Relaxed surfaces of Ca2MnBiO6 (P-1)

Miller indices refer to the conventional cell with roughly a = 5.6 Å, b = 5.7 Å, c = 7.7 Å, alpha = 90.0°, beta = 90.1°, gamma = 87.3°. A slab's termination, or an adsorbate's site, needn't be the most stable one. Unless it was free, the lattice is the bulk crystal's, which may come from another functional.

A (01-1) slab (12 Bi, 24 Ca, 12 Mn and 72 O atoms), relaxed in r2SCAN:
120
Lattice="11.177 0 0 -5.4598 9.5216 0 0 0 28.8298" pbc="T T F"
Bi -4.022 7.47 7.528
Bi 4.454 2.538 7.759
O 2.601 3.313 8.265
O -3.084 5.907 8.312
O -0.351 8.216 8.366
Ca 1.223 1.411 8.543
Ca -0.756 5.868 8.584
O 3.114 8.073 8.689
O 5.377 4.024 8.831
O -3.038 8.846 8.805
Ca 6.985 0.095 8.851
O 10.41 0.511 8.856
Ca 3.71 5.8 8.949
O 7.53 2.399 8.997
O -0.037 3.546 8.962
O 5.608 7.316 8.964
O 4.468 1.146 9.279
O 1.456 5.694 9.255
Mn 4.44 8.596 9.731
Mn -1.334 8.795 9.715
Mn 1.417 4.016 9.901
Mn 6.838 3.666 9.981
Ca 9.656 2.263 10.196
O -1.458 7.059 10.412
O 1.55 2.121 10.596
Ca -3.854 7.14 10.692
O 3.208 4.312 10.83
O 0.384 8.982 10.802
O 8.57 0.295 10.907
O 8.396 4.033 10.913
O 3.729 7.126 11.027
O 6.109 5.184 11.181
Ca 1.397 6.904 11.245
O 5.821 8.838 11.183
Ca 3.929 2.157 11.29
O 6.217 2.576 11.29
O 0.529 4.593 11.395
O -2.405 9.358 11.429
Bi 1.283 0.732 12.148
Bi 6.891 0.717 12.117
Bi -1.408 5.427 12.066
Bi 4.303 5.483 12.15
O -0.495 1.678 12.748
Ca 4.299 8.799 12.95
O -3.211 6.606 12.959
Ca 7.119 4.027 13.086
O 2.593 2.064 13.228
O -0.008 6.852 13.216
O 5.129 1.051 13.302
O 2.496 5.865 13.318
O 1.989 8.588 13.38
O 7.983 1.885 13.489
O 4.719 3.848 13.472
Ca 1.201 3.884 13.482
Ca -1.594 8.573 13.457
O 5.26 6.759 13.606
O -1.481 4.004 13.792
O -4.188 8.948 13.836
Mn 9.733 2.237 14.412
Mn 1.404 7.06 14.377
Mn 6.951 7.081 14.421
Mn 4.104 2.259 14.455
O 9.695 0.37 14.996
O 6.988 5.315 15.041
O 0.247 2.559 15.227
O -2.476 7.433 15.343
Ca 7.101 0.745 15.376
Ca 4.306 5.435 15.35
O 0.788 5.47 15.36
O 3.518 0.731 15.453
O 3.011 3.454 15.515
O 0.378 8.267 15.53
O 5.515 2.466 15.616
O 2.914 7.254 15.604
Ca -1.612 5.291 15.746
Ca 1.209 0.519 15.883
O 8.718 2.712 15.873
O 6.002 7.64 16.084
Bi 1.204 3.835 16.682
Bi -1.384 8.601 16.715
Bi 4.224 8.587 16.684
Bi 6.916 3.891 16.767
O 4.978 4.726 17.438
O 2.452 9.481 17.404
O -0.71 6.742 17.542
Ca 1.578 7.161 17.542
O 10.863 0.481 17.649
Ca 4.11 2.415 17.588
O -0.602 4.134 17.652
O 1.778 2.192 17.805
O -2.889 5.285 17.92
O -3.063 9.023 17.925
O 5.123 0.336 18.031
O 2.299 5.006 18.003
Ca 9.361 2.178 18.14
O 3.958 7.197 18.237
O 6.966 2.259 18.421
Ca 7.028 7.055 18.636
Mn 4.09 5.303 18.932
Mn -1.33 5.652 18.852
Mn 6.841 0.524 19.118
Mn 1.068 0.722 19.102
O 4.052 3.624 19.577
O 1.039 8.172 19.553
O -2.023 6.919 19.835
O -0.101 2.002 19.869
Ca 1.797 3.518 19.884
O 5.544 5.772 19.871
O 8.546 0.472 20.027
O 0.131 5.294 20.002
O -4.903 8.807 19.977
Ca -1.477 9.223 19.982
O 2.393 1.245 20.143
Ca 6.263 3.45 20.249
Ca 4.284 7.907 20.289
O 5.858 1.102 20.466
O 8.591 3.411 20.521
O 2.906 6.006 20.567
Bi 1.053 6.78 21.074
Bi 9.529 1.847 21.305

A (101) slab (12 Bi, 24 Ca, 12 Mn and 72 O atoms), relaxed in r2SCAN with the first 44 atoms held:
120
Lattice="11.1072 0 0 -5.2994 9.7603 0 0 0 28.5767" pbc="T T F"
O 7.722 1.756 12.029
O 2.393 2.136 12.029
O -0.482 6.636 12.029
O 5.297 7.016 12.029
O -0.31 2.26 12.496
Ca 3.987 3.859 12.489
O 6.323 4.071 12.495
Ca -1.237 4.414 12.49
O 2.594 7.14 12.496
Ca -4.216 8.74 12.489
O -1.88 8.951 12.495
Ca 1.667 9.294 12.49
O 5.215 1.641 12.991
O 1.3 4.393 12.991
O -2.988 6.521 12.991
O 4.204 9.273 12.991
Mn 1.277 2.543 13.546
Mn 6.831 2.543 13.546
Mn -1.373 7.424 13.546
Mn 4.181 7.424 13.546
O 1.254 0.694 14.1
O 8.446 3.446 14.1
O 4.158 5.574 14.1
O 0.242 8.326 14.1
Ca 3.791 0.673 14.601
O 7.338 1.015 14.596
Ca 9.674 1.227 14.602
O 2.864 2.827 14.595
Ca 6.695 5.553 14.601
O -0.865 5.896 14.596
Ca 1.471 6.108 14.602
O 5.768 7.707 14.595
O 0.161 2.951 15.062
O 5.94 3.331 15.062
O 3.065 7.831 15.062
O -2.264 8.211 15.062
Bi -1.487 4.187 15.805
Bi 4.067 4.187 15.805
Bi -4.136 9.067 15.805
Bi 1.417 9.067 15.805
O 10.398 0.164 16.548
O 5.069 0.544 16.548
O 2.194 5.044 16.548
O 7.973 5.424 16.548
O -0.307 3.69 7.9
O 2.597 8.57 7.9
Ca 9.497 0.46 8.087
O 0.737 0.679 8.148
O 8.052 3.93 8.095
Ca 1.294 5.34 8.087
O 3.641 5.559 8.148
O -0.151 8.81 8.095
Ca 4.284 1.206 8.161
Ca 7.188 6.087 8.161
O 6.638 1.1 8.407
O -1.566 5.98 8.407
O 2.777 3.201 8.464
O 5.68 8.081 8.464
Mn -1.572 4.287 8.872
Mn 1.331 9.167 8.872
Mn 3.979 4.239 9.232
Mn -4.224 9.119 9.232
O 2.899 0.12 9.63
O 5.803 5 9.63
O 9.593 2.19 9.688
Ca 1.004 2.362 9.703
O 1.39 7.07 9.688
Ca 3.908 7.242 9.703
Ca 7.064 2.766 9.935
Ca -1.14 7.646 9.935
O 4.701 2.566 10.122
O -3.502 7.446 10.122
O 0.284 4.519 10.194
O 3.188 9.399 10.194
O 8.564 4.59 10.604
O 0.36 9.47 10.604
O 0.359 0.12 10.688
O 3.263 5 10.688
Bi 4.019 0.889 11.312
Bi 9.57 0.948 11.35
Bi 1.367 5.828 11.35
Bi 6.923 5.769 11.312
O 2.416 0.777 16.999
Ca 6.649 2.267 17.038
O 8.951 2.475 16.989
O 5.32 5.657 16.999
Ca -1.555 7.147 17.038
O 0.748 7.355 16.989
Ca 1.358 2.901 17.158
Ca 4.262 7.781 17.158
O -0.321 4.847 17.488
O 2.583 9.727 17.488
O 4.096 2.804 17.601
O -4.107 7.684 17.601
Mn 3.966 1.008 18.073
Mn 9.461 1.014 18.128
Mn 1.258 5.894 18.128
Mn 6.87 5.888 18.073
O -0.178 1.929 18.672
O 6.777 3.977 18.674
O 2.726 6.81 18.672
O -1.426 8.857 18.674
Ca 1.17 0.012 18.861
Ca 4.074 4.892 18.861
Ca -1.686 3.808 18.988
Ca 1.218 8.689 18.988
O 5.598 1.154 19.114
O 1.821 4.257 19.13
O -2.605 6.034 19.114
O 4.725 9.137 19.13
O 2.796 1.412 19.526
O 8.393 1.783 19.493
O 5.7 6.292 19.526
O 0.19 6.663 19.493
Bi 6.415 2.661 20.28
Bi -1.788 7.541 20.28
Bi 2.361 3.004 20.721
O 4.331 3.622 20.74
Bi 5.265 7.884 20.721
O -3.872 8.503 20.74

A (10-1) slab (12 Bi, 24 Ca, 12 Mn and 72 O atoms), relaxed in r2SCAN:
120
Lattice="11.177 0 0 -5.4073 9.7829 0 0 0 28.461" pbc="T T F"
Bi -1.576 7.31 7.67
Bi 4.442 7.222 7.88
O -3.432 6.671 8.232
O 4.499 9.273 8.193
O 1.635 4.595 8.328
O 5.286 1.446 8.534
Ca -4.182 9.72 8.577
Ca 3.781 3.557 8.678
Ca -0.643 3.951 8.727
Ca 1.846 9.47 8.746
O -0.097 1.811 8.836
O 5.909 4.629 8.764
O 2.563 7.182 8.834
O -1.886 8.995 8.821
O 8.39 1.587 8.937
O -0.309 6.395 9.057
O 2.669 1.648 9.181
O 5.55 7.097 9.603
Mn 4.153 0.795 9.735
Mn 9.805 0.876 9.698
Mn 1.525 5.73 9.671
Mn 6.875 5.789 9.73
Ca 6.784 2.795 9.934
O 8.371 4.556 9.936
O 3.185 5.039 10.418
O 0.287 9.481 10.411
O 0.329 0.007 10.603
O 0.509 4.503 10.694
O 4.64 2.416 10.841
O 3.235 9.395 10.819
Ca 1.204 2.219 10.957
Ca -1.068 7.607 10.984
O -3.384 7.054 11.115
Ca 3.923 7.206 11.15
O 9.899 2.043 11.151
O 1.428 7.053 11.325
O 3.189 0.053 11.381
O 6.064 5.037 11.391
Bi -1.632 4.097 11.785
Bi 4.298 4.125 12.032
Bi -3.934 8.864 12.034
Bi 1.517 9.066 12.046
O 6.892 1.294 12.609
O 2.547 3.082 12.718
O -1.169 6.202 12.817
O 5.405 8 12.806
Ca 9.76 0.546 12.937
Ca 1.258 5.367 12.919
Ca 4.375 1.099 13.069
O 0.908 0.904 13.154
O 3.69 5.846 13.167
O 8.008 3.732 13.316
Ca 7.26 5.949 13.26
O -0.182 8.686 13.266
O 0.044 3.42 13.524
O 2.867 8.503 13.564
O 5.268 3.232 13.672
O -2.94 8.125 13.757
Mn 1.413 2.432 14.19
Mn 6.984 2.472 14.203
Mn -1.216 7.314 14.265
Mn 4.355 7.353 14.277
O 8.708 1.661 14.711
O 0.5 6.554 14.795
O 2.901 1.282 14.903
O 5.724 6.366 14.944
O 5.95 1.1 15.201
Ca -1.491 3.837 15.208
O -2.24 6.053 15.152
O 2.078 3.94 15.301
O 4.86 8.882 15.313
Ca 1.393 8.687 15.399
Ca 4.51 4.419 15.549
Ca -3.992 9.24 15.531
O 0.363 1.786 15.661
O 6.937 3.584 15.65
O 3.221 6.704 15.749
O -1.124 8.492 15.859
Bi 4.251 0.72 16.422
Bi 9.702 0.922 16.435
Bi 1.471 5.661 16.435
Bi 7.4 5.689 16.683
O 4.34 2.732 17.142
O -0.296 4.749 17.077
O 2.578 9.733 17.086
Ca 1.845 2.58 17.318
O -4.131 7.742 17.316
O 9.152 2.732 17.352
Ca 6.836 2.179 17.484
Ca 4.564 7.566 17.511
O 2.533 0.391 17.648
O 1.128 7.37 17.626
O 5.26 5.282 17.773
O 5.439 9.777 17.864
O 2.583 4.746 18.049
O 5.481 0.305 18.056
O -2.604 5.23 18.531
Ca -1.015 6.99 18.534
Mn -1.107 3.997 18.737
Mn 1.615 8.99 18.733
Mn 4.243 4.055 18.796
Mn -4.036 8.909 18.769
O 0.218 2.689 18.865
O 3.098 8.138 19.286
O 6.077 3.391 19.411
O -2.621 8.199 19.53
O 7.654 0.791 19.646
O 3.204 2.604 19.633
O 5.865 7.973 19.632
Ca 3.922 0.316 19.722
O -0.141 5.157 19.703
Ca 6.411 5.833 19.741
Ca 1.987 6.228 19.79
Ca 9.95 0.065 19.89
O 0.482 8.34 19.934
O 4.134 5.19 20.139
O 9.2 3.115 20.236
O 1.269 0.512 20.274
Bi 1.326 2.563 20.588
Bi 7.344 2.475 20.798

A (11-2) slab (16 Bi, 32 Ca, 16 Mn and 96 O atoms), relaxed in r2SCAN with the first 64 atoms held:
160
Lattice="13.5583 0 0 -4.3287 12.7255 0 0 0 26.0141" pbc="T T F"
Ca 8.006 1.542 11.264
Ca 3.534 4.723 11.264
Ca -0.938 7.904 11.264
Ca 8.149 11.086 11.264
O 3.009 0.445 11.366
O 12.096 3.627 11.366
O 7.624 6.808 11.366
O 3.152 9.989 11.366
Mn 4.543 1.591 11.587
Bi 11.322 1.591 11.587
Mn 0.072 4.772 11.587
Bi 6.851 4.772 11.587
Bi 2.379 7.953 11.587
Mn 9.158 7.953 11.587
Bi -2.093 11.135 11.587
Mn 4.686 11.135 11.587
O 6.077 2.736 11.808
O 1.605 5.917 11.808
O -2.866 9.099 11.808
O 6.22 12.28 11.808
Ca 1.081 1.64 11.91
Ca 10.168 4.821 11.91
Ca 5.696 8.003 11.91
Ca 1.224 11.184 11.91
O 3.512 2.824 12.641
O -0.96 6.005 12.641
O 8.126 9.186 12.641
O 3.655 12.368 12.641
O 9.627 2.247 12.825
O 5.156 5.428 12.825
O 0.684 8.61 12.825
O -3.788 11.791 12.825
O 5.083 0.656 13.189
O 0.612 3.837 13.189
O 9.698 7.019 13.189
O 5.226 10.2 13.189
O 12.527 1.234 13.372
O 8.055 4.415 13.372
O 3.584 7.597 13.372
O -0.888 10.778 13.372
Ca 10.096 0.049 14.104
Ca 5.624 3.23 14.104
Ca 1.152 6.412 14.104
Ca 10.239 9.593 14.104
O 1.534 1.144 14.206
O 10.62 4.326 14.206
O 6.149 7.507 14.206
O 1.677 10.688 14.206
Mn 0 0 14.427
Bi 6.779 0 14.427
Bi 2.307 3.181 14.427
Mn 9.086 3.181 14.427
Bi -2.165 6.362 14.427
Mn 4.615 6.362 14.427
Mn 0.143 9.544 14.427
Bi 6.922 9.544 14.427
O 7.552 2.036 14.647
O 3.081 5.218 14.647
O -1.391 8.399 14.647
O 7.695 11.581 14.647
Ca -1.009 3.132 14.749
Ca 8.077 6.313 14.749
Ca 3.605 9.495 14.749
Ca -0.866 12.676 14.749
O 4.947 1.231 7.757
O 0.476 4.412 7.757
O 9.562 7.593 7.757
O 5.09 10.775 7.757
O 12.183 1.282 8.113
O 7.711 4.463 8.112
O 3.24 7.645 8.113
O -1.232 10.826 8.112
Bi 6.514 0.114 8.471
Bi 2.042 3.296 8.471
Bi 11.128 6.477 8.471
Bi 6.657 9.658 8.471
Ca 10.135 0.049 8.626
O 1.248 1.191 8.621
Ca 5.663 3.231 8.626
O 10.334 4.372 8.621
Ca 1.191 6.412 8.626
O 5.862 7.553 8.621
Ca 10.278 9.593 8.626
O 1.39 10.735 8.621
Mn 13.293 0.284 8.945
O 7.654 2.026 8.944
Mn 8.821 3.465 8.945
O 3.182 5.208 8.944
Mn 4.349 6.646 8.945
O -1.29 8.389 8.944
Mn -0.122 9.828 8.945
O 7.797 11.57 8.944
Ca 3.303 0.267 8.982
Ca -1.169 3.448 8.982
Ca 7.918 6.629 8.982
Ca 3.446 9.811 8.982
O 10.118 1.94 9.961
O 5.647 5.122 9.961
O 1.175 8.303 9.961
O -3.297 11.485 9.961
O 3.972 2.527 10.15
O -0.5 5.708 10.15
O 8.587 8.89 10.15
O 4.115 12.071 10.15
O 5.595 0.367 10.499
O 1.123 3.548 10.498
O 10.21 6.73 10.499
O 5.738 9.911 10.498
O 12.985 0.759 10.644
O 8.513 3.941 10.643
O 4.042 7.122 10.644
O -0.43 10.304 10.643
O 3.97 2.35 15.371
O -0.502 5.532 15.372
O 8.585 8.713 15.371
O 4.113 11.894 15.372
O 10.138 1.958 15.515
O 5.667 5.14 15.515
O 1.195 8.321 15.515
O -3.277 11.502 15.515
O 12.987 0.938 15.863
O 8.515 4.12 15.863
O 4.043 7.301 15.863
O -0.429 10.482 15.863
O 5.575 0.351 16.054
O 1.104 3.533 16.054
O 10.19 6.714 16.054
O 5.718 9.895 16.054
Ca 7.843 1.857 17.033
Ca 3.371 5.039 17.033
Ca -1.101 8.22 17.033
Ca 7.985 11.402 17.033
O 3.112 0.435 17.071
Mn 4.276 1.874 17.07
O 12.198 3.616 17.071
Mn -0.195 5.055 17.07
O 7.727 6.797 17.071
Mn 8.891 8.236 17.07
O 3.255 9.979 17.071
Mn 4.419 11.418 17.07
Ca 1.119 1.639 17.387
O 5.789 2.78 17.4
Ca 10.205 4.821 17.387
O 1.318 5.962 17.4
Ca 5.733 8.002 17.387
O 10.404 9.143 17.4
Ca 1.262 11.184 17.387
O 5.932 12.324 17.4
Bi 11.054 1.705 17.541
Bi 6.582 4.886 17.541
Bi 2.111 8.067 17.541
Bi -2.361 11.248 17.541
O 3.165 2.872 17.901
O -1.307 6.053 17.901
O 7.78 9.234 17.901
O 3.308 12.416 17.901
O 9.489 2.822 18.256
O 5.017 6.003 18.256
O 0.545 9.184 18.256
O -3.926 12.366 18.256
